Relaxed point defects in GeNb2O6 (C2/c)

Each is one defect in a periodic cell, named by the atoms that it adds and removes. Nearby atoms may have rearranged, and its site needn't be the most stable one. Unless it was free, the lattice is the bulk crystal's, which may come from another functional.

Hf in place of one Nb atom (Ge8HfNb15O48, charge +1), loosely relaxed in r2SCAN:
72
Lattice="-8.3374 -2.4431 -5.5727 -8.4636 -2.4431 5.532 -8.4005 7.3293 -0.0204" pbc="T T T"
O -15.528 4.417 -5.195
Nb -13.773 3.627 -4.556
Ge -8.378 -2.144 -4.208
Nb -11.169 1.193 -3.757
O -13.089 0.371 -3.634
O -9.499 2.07 -3.275
O -18.016 4.423 -3.234
O -14.408 2.746 -3.086
O -7.442 -1.923 -2.605
O -10.696 -0.277 -2.485
O -19.123 2.184 -2.545
O -10.735 4.667 -2.51
O -15.65 0.382 -2.239
O -12.074 -2.787 -1.923
Hf -5.567 -1.232 -1.871
O -3.629 -0.32 -1.897
Nb -13.978 1.117 -1.871
O -12.031 2.111 -1.943
Nb -13.995 -3.659 -1.762
Ge -16.856 -0.909 -1.497
Ge -8.439 1.559 -1.445
Ge -16.847 4.008 -1.437
Nb -19.615 1.211 -1.081
Nb -11.263 3.652 -1.059
Nb -11.234 -1.271 -1.006
O -13.128 -0.344 -0.876
O -21.498 2.127 -0.906
O -13.126 4.525 -0.856
O -4.652 2.118 -0.831
O -9.546 -2.067 -0.501
O -17.918 0.422 -0.533
O -9.55 2.872 -0.49
O -14.443 2.179 -0.36
O -14.502 -2.7 -0.278
O -6.095 -0.192 -0.296
O -5.989 4.628 -0.304
O -19.109 -2.15 0.277
O -10.764 0.229 0.297
O -19.134 2.723 0.255
O -10.753 5.193 0.251
O -15.656 4.574 0.398
O -15.694 -0.363 0.512
O -7.296 2.119 0.549
O -12.092 -2.093 0.83
O -20.437 0.356 0.821
O -12.065 2.798 0.839
O -3.67 0.361 0.872
Nb -5.684 1.207 0.937
Nb -14.046 3.636 0.874
Nb -14.031 -1.15 0.981
Ge -16.904 0.922 1.247
Ge -8.524 3.404 1.249
Ge -8.405 -1.467 1.331
Nb -11.247 1.272 1.745
Nb -19.622 3.727 1.716
Nb -11.447 6.062 1.695
O -13.137 0.365 1.916
O -21.552 2.807 1.86
O -13.203 5.219 1.895
O -9.553 -2.763 2.273
O -9.559 2.071 2.25
O -14.484 2.704 2.433
O -14.494 -2.096 2.466
O -6.071 0.271 2.502
O -10.768 -0.246 3.109
O -7.303 -2.051 3.242
O -15.695 0.394 3.335
O -12.081 2.111 3.604
Nb -14.04 1.21 3.716
Ge -16.847 3.997 4.002
Nb -11.308 -1.22 4.56
O -9.458 -1.921 5.298

Hf in place of one Nb atom (Ge8HfNb15O48, atomic moments summing to 0.8 μB), loosely relaxed in r2SCAN:
72
Lattice="-8.3374 -2.4431 -5.5727 -8.4636 -2.4431 5.532 -8.4005 7.3293 -0.0204" pbc="T T T"
O -15.6 4.481 -5.103
Nb -13.878 3.676 -4.579
Ge -8.361 -1.779 -4.16
Nb -11.205 1.221 -3.797
O -13.079 0.358 -3.63
O -9.509 2.07 -3.283
O -17.938 4.462 -3.284
O -14.389 2.71 -3.107
O -10.699 -0.259 -2.486
O -19.115 2.199 -2.521
O -10.738 4.663 -2.496
O -7.367 -2.014 -2.425
O -15.653 0.387 -2.222
O -12.05 -2.785 -1.936
O -3.628 -0.317 -1.923
O -12.026 2.1 -1.942
Nb -13.993 -3.664 -1.799
Hf -5.555 -1.246 -1.841
Nb -13.98 1.134 -1.845
Ge -16.872 -0.911 -1.541
Ge -8.468 1.546 -1.498
Ge -16.839 4.001 -1.523
Nb -19.635 1.208 -1.07
Nb -11.261 3.641 -1.054
Nb -11.218 -1.262 -1.023
O -13.119 -0.345 -0.869
O -21.508 2.122 -0.901
O -4.681 2.13 -0.824
O -13.111 4.517 -0.843
O -9.537 -2.069 -0.52
O -17.935 0.394 -0.534
O -9.541 2.853 -0.5
O -14.421 2.19 -0.353
O -14.47 -2.696 -0.303
O -6.084 -0.192 -0.281
O -6.027 4.666 -0.325
O -19.113 -2.188 0.281
O -10.756 0.234 0.295
O -19.141 2.694 0.267
O -10.754 5.152 0.276
O -15.688 -0.363 0.527
O -15.653 4.551 0.455
O -7.288 2.122 0.57
O -12.081 -2.099 0.829
O -20.469 0.344 0.809
O -12.057 2.786 0.842
O -3.659 0.351 0.856
Nb -5.675 1.217 0.931
Nb -14.028 3.671 0.911
Nb -14.034 -1.167 0.973
Ge -16.916 0.921 1.22
Ge -8.528 3.405 1.234
Ge -8.427 -1.507 1.319
Nb -11.255 1.26 1.743
Nb -19.627 3.722 1.713
Nb -11.353 6.107 1.714
O -13.141 0.347 1.922
O -21.554 2.793 1.864
O -13.165 5.228 1.902
O -17.952 4.532 2.233
O -9.559 2.071 2.254
O -14.512 -2.142 2.442
O -14.464 2.686 2.426
O -6.064 0.273 2.499
O -10.767 -0.235 3.091
O -7.306 -2.056 3.284
O -15.701 0.385 3.339
O -12.09 2.109 3.605
Nb -14.048 1.192 3.728
Ge -16.874 4 4.091
Nb -11.281 -1.244 4.537
O -9.543 -2.014 5.129

Hf in place of one Nb atom (Ge20HfNb39O120, charge -1), loosely relaxed in r2SCAN:
180
Lattice="8.2743 2.4431 11.1251 -8.5268 2.4431 11.0843 -0.1262 -9.7725 11.1047" pbc="T T T"
O 1.023 0.375 3.271
Ge -0.059 -0.934 4.146
O -1.199 0.373 5.035
O 1.071 -0.371 6.074
O -3.743 0.337 6.389
Nb 2.747 -1.17 6.538
Ge -0.083 0.916 6.918
Ge -0.104 -3.983 6.957
Nb -2.897 -1.182 7.336
O 3.573 0.341 7.501
O -1.215 -0.38 7.79
O 2.28 -2.215 8.014
O -2.451 -2.674 8.641
O 1.025 -4.51 8.857
O 1.037 0.38 8.861
O -3.768 -0.332 9.16
Nb 2.699 -3.694 9.318
Nb 2.708 1.2 9.335
Ge -0.127 -5.805 9.707
Ge -0.106 -0.911 9.714
Nb -2.929 -3.703 10.105
Nb -2.931 1.188 10.107
O 3.553 -0.335 10.276
O -4.854 2.108 10.253
O -1.251 -4.501 10.574
O -1.252 0.384 10.568
O 2.229 -2.678 10.792
O -6.168 -0.236 10.778
O 2.223 2.181 10.826
O -2.48 -2.202 11.416
O 5.917 0.233 11.441
O 0.999 -5.252 11.628
O 0.988 -0.389 11.641
O -7.408 2.068 11.641
O -3.794 -4.548 11.944
O -3.801 0.333 11.935
O 4.591 -2.107 11.962
Nb 2.666 -6.068 12.114
Nb 2.672 -1.187 12.103
Nb -5.726 1.252 12.082
Ge -0.143 -3.973 12.503
Ge -0.149 0.911 12.499
Ge -0.046 -8.846 12.706
Nb -2.954 -6.073 12.885
Nb -2.97 -1.191 12.882
Nb 5.431 1.255 12.903
O -4.885 -2.113 13.025
O 3.505 0.341 13.049
O -4.883 2.777 13.018
O 3.517 -4.542 13.052
O -1.282 -5.273 13.339
O -1.295 -0.378 13.355
O 7.097 2.05 13.396
O 2.16 -7.056 13.571
O 2.198 -2.201 13.572
O -6.195 0.246 13.562
O 2.195 2.691 13.581
O -2.514 -7.576 14.191
O -2.513 -2.692 14.187
O 5.869 -0.244 14.211
O -2.522 2.205 14.19
O 0.964 -4.501 14.429
O -7.435 -2.065 14.397
O 0.956 0.386 14.417
O -3.834 -5.228 14.714
O 4.565 -2.777 14.736
O -3.83 -0.347 14.719
O 4.559 2.107 14.737
Hf 2.691 -8.592 14.853
Nb 2.646 -3.696 14.888
Nb -5.757 -1.261 14.862
Nb 2.637 1.185 14.883
Ge -0.143 -5.791 15.335
Ge -0.184 -0.91 15.286
Nb -2.995 -8.592 15.66
Nb -2.996 -3.7 15.657
Nb 5.403 -1.258 15.686
Nb -3.013 1.195 15.659
O 3.499 -5.201 15.833
O -4.918 -2.788 15.805
O 3.482 -0.329 15.822
O -4.9 2.05 15.847
O -1.322 -4.498 16.136
O 7.082 -2.06 16.147
O -1.32 0.383 16.152
O -6.234 -5.126 16.326
O 2.161 -2.669 16.346
O -6.233 -0.263 16.338
O 2.122 -7.532 16.407
O 2.164 2.206 16.352
O -2.551 -7.091 16.966
O 5.872 -4.634 16.984
O -2.555 -2.207 16.966
O 5.844 0.24 16.991
O -2.55 2.683 16.972
O 0.921 -5.22 17.198
O -7.479 -2.838 17.177
O 0.934 -0.373 17.182
O 4.547 -6.983 17.52
O -3.872 -4.556 17.492
O 4.526 -2.103 17.508
O -3.854 0.323 17.513
Nb 2.568 -6.142 17.622
Nb -5.795 -3.628 17.637
Nb 2.61 -1.184 17.663
Nb 2.611 3.701 17.662
Ge -0.232 0.918 18.014
Ge -0.214 -3.94 18.075
Nb -3.027 -6.069 18.433
Nb -3.022 -1.186 18.437
Nb -3.02 3.714 18.439
Nb 5.342 -3.653 18.454
O -4.951 -6.993 18.585
O 3.459 -4.529 18.616
O -4.944 -2.118 18.582
O 3.451 0.342 18.607
O -1.353 -5.264 18.904
O 7.029 -2.822 18.942
O -1.339 -0.389 18.905
O -6.266 -4.649 19.107
O 2.123 -2.195 19.122
O 2.135 2.687 19.131
O 2.123 -7.051 19.18
O -2.583 -7.57 19.741
O -2.569 -2.693 19.743
O -2.578 2.202 19.744
O 5.824 -5.131 19.762
O -7.497 -6.949 19.955
O 0.877 -4.482 19.97
O 0.908 0.378 19.98
O 4.493 -7.669 20.28
O -3.896 -5.223 20.268
O 4.5 -2.769 20.3
O -3.887 -0.345 20.273
Nb -5.822 -6.141 20.417
Nb 2.589 -3.731 20.41
Nb 2.579 1.181 20.432
Ge -0.246 -5.797 20.825
Ge -0.241 -0.916 20.823
Ge -0.209 3.958 20.869
Nb 5.36 -6.152 21.239
Nb -3.069 -3.694 21.209
Nb -3.062 1.189 21.206
O -4.97 -2.772 21.347
O 3.392 -5.232 21.377
O 3.431 -0.325 21.38
O 6.987 -6.998 21.616
O -1.387 -4.504 21.688
O -1.381 0.382 21.685
O -6.291 -5.121 21.884
O 2.129 -2.674 21.881
O -2.61 -7.089 22.517
O 5.776 -4.647 22.533
O -2.61 -2.202 22.521
O 0.869 -5.268 22.737
O 0.87 -0.387 22.744
O -3.932 -4.55 23.049
O 4.466 -6.993 23.062
Nb 2.547 -6.073 23.211
Nb 2.548 -1.204 23.198
Ge -0.27 -3.97 23.587
Ge -0.274 0.912 23.59
Nb -3.082 -6.064 23.983
Nb -3.092 -1.182 23.985
O 3.388 -4.553 24.155
O -1.402 -5.27 24.446
O -1.413 -0.378 24.453
O 2.071 -2.209 24.675
O -2.639 -2.676 25.293
O 0.843 -4.508 25.519
O -3.936 -5.208 25.817
Nb 2.52 -3.703 25.985
Ge -0.3 -5.795 26.383
Ge -0.304 -0.914 26.378
Nb -3.115 -3.69 26.763
O 3.357 -5.221 26.934
O -1.433 -4.488 27.222
O 0.812 -5.262 28.294
Ge -0.331 -3.97 29.165
O -1.46 -5.283 29.975

N in place of one O atom (Ge8NNb16O47, charge +1), loosely relaxed in r2SCAN:
72
Lattice="-8.3374 -2.4431 -5.5727 -8.4636 -2.4431 5.532 -8.4005 7.3293 -0.0204" pbc="T T T"
O -15.544 4.395 -5.217
Nb -13.785 3.646 -4.554
Ge -8.329 -2.078 -4.168
Nb -11.142 1.207 -3.762
O -13.099 0.335 -3.652
O -9.488 2.064 -3.315
O -17.993 4.389 -3.276
O -14.404 2.698 -3.118
N -7.389 -1.897 -2.552
O -10.697 -0.277 -2.5
O -19.14 2.167 -2.549
O -10.736 4.649 -2.518
O -15.646 0.376 -2.296
O -12.048 2.095 -1.963
O -12.083 -2.788 -1.945
O -3.619 -0.327 -1.91
Nb -13.968 -3.673 -1.755
Nb -5.63 -1.257 -1.846
Nb -13.973 1.143 -1.835
Ge -16.787 4.038 -1.454
Ge -16.793 -0.913 -1.413
Ge -8.383 1.548 -1.388
Nb -19.587 1.198 -1.062
Nb -11.229 3.628 -1.059
Nb -11.203 -1.278 -1.008
O -13.139 -0.35 -0.886
O -21.507 2.118 -0.907
O -4.652 2.097 -0.851
O -13.17 4.548 -0.923
O -17.906 0.412 -0.557
O -9.56 -2.08 -0.515
O -9.541 2.861 -0.537
O -14.458 2.186 -0.358
O -14.505 -2.702 -0.294
O -6.056 -0.222 -0.348
O -5.993 4.617 -0.314
O -10.785 5.173 0.229
O -19.137 -2.168 0.269
O -10.781 0.237 0.286
O -19.148 2.702 0.265
O -15.688 -0.386 0.482
O -7.278 2.078 0.495
O -15.663 4.561 0.458
O -12.091 -2.099 0.806
O -20.455 0.343 0.809
O -3.675 0.345 0.849
O -12.077 2.805 0.805
Nb -14.042 3.649 0.92
Nb -13.986 -1.148 0.966
Nb -5.621 1.243 0.972
Ge -16.828 0.919 1.327
Ge -8.437 3.374 1.343
Ge -8.372 -1.478 1.421
Nb -11.233 1.284 1.742
Nb -19.613 3.726 1.728
Nb -11.407 6.062 1.7
O -13.142 0.373 1.893
O -21.543 2.805 1.865
O -13.192 5.209 1.888
O -9.552 2.066 2.215
O -9.573 -2.749 2.288
O -14.492 2.693 2.435
O -14.398 -2.122 2.456
O -6.08 0.234 2.451
O -10.776 -0.236 3.097
O -7.306 -2.049 3.245
O -15.683 0.379 3.277
O -12.09 2.109 3.59
Nb -14.012 1.191 3.734
Ge -16.81 3.991 4.089
Nb -11.274 -1.247 4.542
O -9.442 -1.914 5.298

N in place of one O atom (Ge8NNb16O47, atomic moments summing to 0.8 μB), loosely relaxed in r2SCAN:
72
Lattice="-8.3374 -2.4431 -5.5727 -8.4636 -2.4431 5.532 -8.4005 7.3293 -0.0204" pbc="T T T"
O -15.609 4.474 -5.145
Nb -13.878 3.689 -4.565
Ge -8.274 -1.761 -4.057
Nb -11.169 1.228 -3.802
O -13.091 0.331 -3.651
O -9.505 2.072 -3.314
O -17.928 4.444 -3.312
O -14.399 2.669 -3.135
O -10.713 -0.257 -2.501
O -19.135 2.193 -2.522
O -10.73 4.651 -2.5
N -7.298 -2 -2.407
O -15.648 0.374 -2.276
O -12.064 -2.782 -1.96
O -3.615 -0.327 -1.952
O -12.045 2.095 -1.962
Nb -13.967 -3.682 -1.79
Nb -5.6 -1.273 -1.813
Nb -13.973 1.154 -1.823
Ge -16.795 4.009 -1.483
Ge -16.8 -0.917 -1.429
Ge -8.39 1.54 -1.405
Nb -19.606 1.194 -1.055
Nb -11.222 3.621 -1.054
Nb -11.198 -1.268 -1.022
O -13.133 -0.346 -0.878
O -21.522 2.114 -0.901
O -13.129 4.541 -0.891
O -4.696 2.117 -0.845
O -17.926 0.388 -0.552
O -9.551 -2.084 -0.55
O -9.527 2.847 -0.529
O -14.442 2.199 -0.359
O -14.471 -2.69 -0.324
O -6.046 -0.221 -0.326
O -6.038 4.66 -0.332
O -19.133 -2.195 0.264
O -10.767 0.239 0.281
O -19.161 2.673 0.272
O -10.773 5.13 0.268
O -15.691 -0.393 0.487
O -7.282 2.078 0.5
O -15.656 4.535 0.488
O -12.085 -2.104 0.802
O -20.489 0.332 0.795
O -3.67 0.34 0.833
O -12.071 2.785 0.809
Nb -14.013 3.676 0.943
Nb -13.995 -1.163 0.968
Nb -5.618 1.247 0.963
Ge -16.842 0.916 1.317
Ge -8.453 3.374 1.323
Ge -8.367 -1.511 1.422
Nb -11.235 1.265 1.744
Nb -19.612 3.727 1.725
Nb -11.319 6.11 1.718
O -13.152 0.356 1.897
O -21.542 2.787 1.867
O -13.162 5.22 1.893
O -9.558 2.072 2.222
O -17.955 4.535 2.199
O -14.428 -2.167 2.438
O -6.073 0.243 2.45
O -14.474 2.681 2.426
O -10.779 -0.23 3.07
O -7.31 -2.047 3.267
O -15.696 0.377 3.275
O -12.103 2.108 3.59
Nb -14.026 1.188 3.746
Ge -16.824 3.987 4.177
Nb -11.258 -1.269 4.518
O -9.559 -2.036 5.075

N in place of one O atom (Ge8NNb16O47, charge +3), loosely relaxed in r2SCAN:
72
Lattice="-8.3374 -2.4431 -5.5727 -8.4636 -2.4431 5.532 -8.4005 7.3293 -0.0204" pbc="T T T"
O -15.526 4.402 -5.197
Nb -13.776 3.656 -4.552
Ge -8.358 -2.124 -4.205
Nb -11.322 1.111 -3.803
O -13.113 0.364 -3.653
O -9.603 2.02 -3.205
O -17.988 4.418 -3.233
O -14.393 2.718 -3.103
O -7.415 -1.889 -2.617
O -10.659 -0.301 -2.538
O -19.114 2.17 -2.508
O -10.696 4.636 -2.508
O -15.644 0.395 -2.349
O -12.048 -2.781 -1.934
O -3.67 -0.327 -1.886
O -12.069 2.099 -1.938
Nb -13.979 -3.666 -1.778
Nb -5.6 -1.204 -1.799
Nb -13.984 1.168 -1.797
Ge -16.785 -0.895 -1.542
Ge -16.833 4.002 -1.399
Ge -8.42 1.577 -1.278
Nb -11.192 -1.257 -1.055
Nb -19.592 1.223 -1.035
Nb -11.246 3.62 -1.048
O -13.088 -0.338 -0.908
O -21.413 2.103 -0.909
O -4.69 2.115 -0.896
O -13.174 4.54 -0.916
O -9.512 -2.032 -0.493
O -9.577 2.855 -0.47
O -14.444 -2.746 -0.268
N -6.175 -0.276 -0.333
O -17.761 0.554 -0.269
O -14.498 2.172 -0.319
O -19.141 -2.123 0.218
O -10.798 5.182 0.241
O -10.731 0.261 0.278
O -19.082 2.751 0.261
O -15.582 -0.462 0.366
O -7.293 2.156 0.42
O -15.723 4.501 0.46
O -12.038 -2.088 0.825
O -20.446 0.343 0.81
O -12.084 2.81 0.812
O -3.69 0.376 0.855
Nb -5.699 1.133 0.905
Nb -14.048 3.685 0.899
Nb -13.832 -1.229 0.986
Ge -8.445 -1.477 1.319
Ge -16.822 0.321 1.342
Ge -8.421 3.442 1.372
Nb -11.223 1.298 1.718
Nb -11.405 6.093 1.699
O -21.52 2.795 1.821
Nb -19.588 3.665 1.761
O -13.113 0.379 1.875
O -13.176 5.24 1.887
O -9.576 -2.745 2.322
O -9.564 2.123 2.305
O -14.439 2.746 2.435
O -14.446 -2.09 2.461
O -6.094 0.272 2.507
O -15.846 0.567 2.937
O -10.789 -0.24 3.08
O -7.269 -2.075 3.275
O -12.107 2.106 3.623
Nb -14.015 1.222 3.681
Ge -16.827 3.992 4.037
Nb -11.286 -1.222 4.535
O -14.462 2.178 5.162
O -9.446 -1.897 5.313

N in place of one O atom (Ge8NNb16O47, charge +2, atomic moments summing to 0.8 μB), loosely relaxed in r2SCAN:
72
Lattice="-8.3374 -2.4431 -5.5727 -8.4636 -2.4431 5.532 -8.4005 7.3293 -0.0204" pbc="T T T"
O -15.523 4.41 -5.19
Nb -13.759 3.65 -4.557
Ge -8.356 -2.129 -4.201
Nb -11.239 1.154 -3.788
O -13.08 0.374 -3.645
O -9.531 2.047 -3.264
O -17.994 4.426 -3.239
O -14.396 2.726 -3.108
O -7.415 -1.914 -2.589
O -10.668 -0.286 -2.511
O -19.114 2.175 -2.541
O -10.716 4.655 -2.515
O -15.648 0.396 -2.318
O -12.057 -2.786 -1.933
O -3.662 -0.332 -1.885
O -12.043 2.105 -1.946
Nb -13.985 -3.666 -1.77
Nb -5.588 -1.203 -1.777
Nb -13.968 1.151 -1.845
Ge -16.814 -0.889 -1.474
Ge -16.83 4.001 -1.405
Ge -8.379 1.58 -1.341
Nb -19.595 1.209 -1.072
Nb -11.233 3.628 -1.052
Nb -11.214 -1.262 -1.033
O -13.111 -0.347 -0.899
O -21.454 2.116 -0.913
O -4.664 2.114 -0.866
O -13.165 4.537 -0.904
O -9.53 -2.054 -0.491
O -9.553 2.873 -0.503
O -17.854 0.457 -0.449
O -14.459 2.177 -0.351
O -14.484 -2.718 -0.282
N -6.144 -0.251 -0.33
O -5.99 4.628 -0.34
O -19.129 -2.153 0.244
O -10.791 5.19 0.238
O -10.75 0.241 0.284
O -19.089 2.727 0.252
O -15.655 -0.407 0.445
O -15.712 4.499 0.447
O -7.284 2.144 0.464
O -12.073 -2.095 0.821
O -20.432 0.342 0.801
O -12.076 2.805 0.814
O -3.673 0.369 0.861
Nb -5.679 1.166 0.927
Nb -14.046 3.657 0.9
Nb -13.922 -1.191 0.977
Ge -8.432 -1.478 1.318
Ge -16.836 0.646 1.341
Ge -8.433 3.415 1.363
Nb -11.228 1.287 1.727
Nb -19.612 3.69 1.725
Nb -11.425 6.078 1.699
O -21.52 2.791 1.823
O -13.128 0.365 1.887
O -13.19 5.221 1.886
O -9.58 -2.748 2.31
O -9.559 2.091 2.266
O -14.438 -2.129 2.443
O -14.471 2.696 2.423
O -6.079 0.27 2.507
O -10.786 -0.244 3.088
O -15.755 0.441 3.15
O -7.28 -2.073 3.259
O -12.094 2.109 3.599
Nb -14.017 1.199 3.719
Ge -16.841 3.995 4.02
Nb -11.285 -1.233 4.539
O -9.446 -1.918 5.296

N in place of one O atom (Ge20NNb40O119, charge -1), loosely relaxed in r2SCAN:
180
Lattice="8.2743 2.4431 11.1251 -8.5268 2.4431 11.0843 -0.1262 -9.7725 11.1047" pbc="T T T"
N 1.083 0.394 3.282
Ge -0.031 -0.925 4.166
O -1.197 0.369 5.055
O 1.059 -0.396 6.11
O -3.735 0.337 6.39
Nb 2.749 -1.177 6.549
Ge -0.087 -3.974 6.946
Ge -0.087 0.914 6.927
Nb -2.896 -1.183 7.337
O 3.576 0.338 7.495
O -1.217 -0.379 7.806
O 2.284 -2.212 8.021
O -2.447 -2.679 8.642
O 1.039 -4.51 8.864
O 1.036 0.381 8.871
O -3.764 -0.332 9.165
Nb 2.713 -3.695 9.326
Nb 2.713 1.192 9.329
Ge -0.111 -5.805 9.715
Ge -0.106 -0.913 9.717
Nb -2.924 -3.704 10.106
Nb -2.925 1.195 10.114
O 3.556 -0.333 10.275
O -4.846 2.112 10.263
O -1.243 -4.504 10.579
O -1.249 0.382 10.578
O 2.237 -2.682 10.796
O -6.155 -0.227 10.784
O 2.231 2.195 10.807
O -2.48 -2.204 11.419
O 5.923 0.234 11.44
O 1.009 -5.264 11.639
O 0.998 -0.389 11.642
O -7.407 2.067 11.608
O -3.791 -4.554 11.942
O -3.801 0.339 11.941
O 4.6 -2.104 11.963
Nb 2.689 -6.064 12.105
Nb 2.682 -1.185 12.108
Nb -5.726 1.274 12.101
Ge -0.134 -3.972 12.497
Ge -0.14 0.913 12.495
Ge -0.01 -8.842 12.754
Nb -2.946 -6.08 12.882
Nb -2.963 -1.181 12.881
Nb 5.442 1.26 12.906
O 3.527 -4.538 13.043
O -4.873 -2.115 13.03
O 3.506 0.342 13.05
O -4.856 2.786 13.034
O -1.272 -5.272 13.347
O -1.285 -0.377 13.354
O 7.091 2.057 13.387
O -6.193 0.223 13.548
O 2.246 -7.073 13.584
O 2.206 -2.202 13.576
O 2.203 2.688 13.577
O -2.501 -7.573 14.195
O -2.505 -2.683 14.191
O 5.87 -0.247 14.21
O -2.495 2.201 14.185
O 0.979 -4.509 14.415
O -7.425 -2.067 14.396
O 0.963 0.388 14.42
O -3.822 -5.223 14.714
O 4.572 -2.777 14.739
O -3.828 -0.338 14.715
O 4.565 2.109 14.736
Nb 2.61 -8.623 14.86
Nb 2.656 -3.698 14.887
Nb -5.748 -1.26 14.863
Nb 2.644 1.186 14.884
Ge -0.156 -5.798 15.29
Ge -0.176 -0.911 15.283
Nb -2.985 -8.594 15.663
Nb -2.985 -3.696 15.656
Nb 5.411 -1.256 15.686
Nb -2.996 1.202 15.654
O 3.504 -5.211 15.822
O -4.905 -2.782 15.808
O 3.489 -0.329 15.824
O -4.9 2.083 15.823
O -1.307 -4.502 16.129
O 7.094 -2.055 16.15
O -1.316 0.38 16.143
O -6.221 -5.122 16.329
O 2.169 -2.678 16.347
O -6.232 -0.244 16.327
O 2.174 -7.56 16.374
O 2.176 2.21 16.353
O -2.543 -7.091 16.969
O 5.875 -4.628 16.983
O -2.54 -2.207 16.969
O 5.85 0.239 16.995
O -2.547 2.684 16.966
O 0.941 -5.249 17.186
O -7.464 -2.83 17.175
O 0.944 -0.375 17.185
O 4.558 -6.98 17.51
O -3.86 -4.553 17.492
O 4.532 -2.105 17.509
O -3.855 0.327 17.5
Nb 2.603 -6.11 17.637
Nb -5.782 -3.627 17.641
Nb 2.622 -1.186 17.665
Nb 2.62 3.703 17.663
Ge -0.207 0.919 18.032
Ge -0.196 -3.959 18.052
Nb -3.016 -6.069 18.435
Nb -3.014 -1.18 18.435
Nb -3.011 3.714 18.437
Nb 5.37 -3.649 18.451
O -4.939 -6.991 18.588
O 3.457 -4.546 18.6
O -4.934 -2.112 18.583
O 3.458 0.34 18.609
O -1.339 -5.267 18.899
O 7.047 -2.816 18.934
O -1.333 -0.382 18.905
O 2.125 -7.075 19.141
O -6.254 -4.642 19.112
O 2.132 -2.2 19.121
O 2.145 2.688 19.132
O -2.574 -7.569 19.745
O -2.563 -2.686 19.74
O -2.576 2.205 19.743
O 5.821 -5.122 19.76
O -7.484 -6.946 19.953
O 0.896 -4.492 19.963
O 0.915 0.385 19.978
O 4.49 -7.663 20.267
O -3.882 -5.22 20.267
O 4.502 -2.771 20.296
O -3.88 -0.342 20.273
Nb -5.812 -6.143 20.417
Nb 2.593 -3.719 20.424
Nb 2.59 1.191 20.444
Ge -0.226 -5.798 20.826
Ge -0.228 -0.91 20.826
Ge -0.177 3.957 20.89
Nb 5.368 -6.157 21.236
Nb -3.047 -3.695 21.207
Nb -3.05 1.191 21.21
O 3.398 -5.225 21.373
O -4.962 -2.776 21.358
O 3.434 -0.329 21.382
O 6.987 -7.003 21.582
O -1.369 -4.502 21.682
O -1.371 0.384 21.686
O -6.275 -5.122 21.888
O 2.123 -2.676 21.889
O -2.603 -7.089 22.522
O 5.787 -4.648 22.532
O -2.599 -2.197 22.517
O 0.883 -5.262 22.732
O 0.882 -0.378 22.746
O -3.909 -4.546 23.042
O 4.471 -6.99 23.053
Nb 2.558 -6.075 23.21
Nb 2.559 -1.196 23.206
Ge -0.25 -3.964 23.589
Ge -0.26 0.92 23.6
Nb -3.066 -6.054 23.993
Nb -3.078 -1.183 23.986
O 3.402 -4.554 24.157
O -1.376 -5.268 24.443
O -1.401 -0.371 24.456
O 2.082 -2.207 24.677
O -2.629 -2.663 25.294
O 0.861 -4.503 25.513
O -3.887 -5.208 25.805
Nb 2.535 -3.701 25.989
Ge -0.289 -5.788 26.376
Ge -0.299 -0.914 26.377
Nb -3.112 -3.706 26.751
O 3.371 -5.22 26.935
O -1.409 -4.47 27.218
O 0.827 -5.255 28.29
Ge -0.327 -3.965 29.149
O -1.456 -5.279 29.95

Na in place of one Ge atom (Ge7NaNb16O48, charge -1), loosely relaxed in r2SCAN:
72
Lattice="-8.3374 -2.4431 -5.5727 -8.4636 -2.4431 5.532 -8.4005 7.3293 -0.0204" pbc="T T T"
O -15.547 4.472 -5.188
Nb -13.956 3.721 -4.6
Na -8.37 -1.16 -4.181
Nb -11.178 1.263 -3.81
O -13.083 0.33 -3.655
O -9.482 2.045 -3.34
O -17.983 4.474 -3.204
O -14.434 2.675 -3.127
O -10.702 -0.24 -2.499
O -19.151 2.159 -2.524
O -10.74 4.641 -2.489
O -15.636 0.376 -2.299
O -7.255 -2.061 -2.197
O -12.073 -2.783 -1.951
O -3.65 -0.328 -1.963
O -12.039 2.111 -1.954
Nb -13.99 -3.716 -1.802
Nb -5.6 -1.294 -1.812
Nb -13.96 1.211 -1.818
Ge -16.909 3.972 -1.612
Ge -16.785 -0.909 -1.45
Ge -8.357 1.534 -1.36
Nb -11.206 -1.265 -1.043
Nb -19.603 1.18 -1.041
Nb -11.196 3.644 -1.004
O -13.126 -0.335 -0.889
O -21.52 2.099 -0.9
O -13.12 4.555 -0.86
O -4.706 2.111 -0.849
O -17.916 0.381 -0.572
O -9.534 -2.058 -0.55
O -9.515 2.827 -0.539
O -14.491 -2.679 -0.351
O -6.029 -0.213 -0.354
O -14.431 2.199 -0.338
O -6.021 4.607 -0.31
O -19.105 -2.22 0.295
O -10.772 0.225 0.289
O -19.178 2.664 0.268
O -10.728 5.125 0.293
O -15.682 -0.399 0.481
O -7.275 2.058 0.491
O -15.651 4.52 0.568
O -12.105 -2.121 0.794
O -20.481 0.326 0.788
O -3.673 0.343 0.824
O -12.058 2.775 0.821
Nb -13.983 -1.189 0.956
Nb -5.583 1.246 0.975
Nb -14.007 3.714 0.974
Ge -8.423 -1.526 1.349
Ge -16.806 0.907 1.352
Ge -8.4 3.36 1.376
Nb -19.629 3.706 1.738
Nb -11.229 1.252 1.754
Nb -11.228 6.157 1.767
O -13.152 0.324 1.896
O -21.584 2.787 1.895
O -13.153 5.224 1.92
O -17.996 4.535 2.117
O -9.539 2.054 2.223
O -14.528 -2.221 2.393
O -6.067 0.232 2.437
O -14.455 2.67 2.438
O -10.788 -0.224 3.076
O -7.32 -2.062 3.296
O -15.698 0.367 3.267
O -12.099 2.089 3.595
Nb -14.015 1.18 3.75
Ge -16.75 3.975 4.324
Nb -11.246 -1.293 4.527
O -9.594 -2.06 4.956
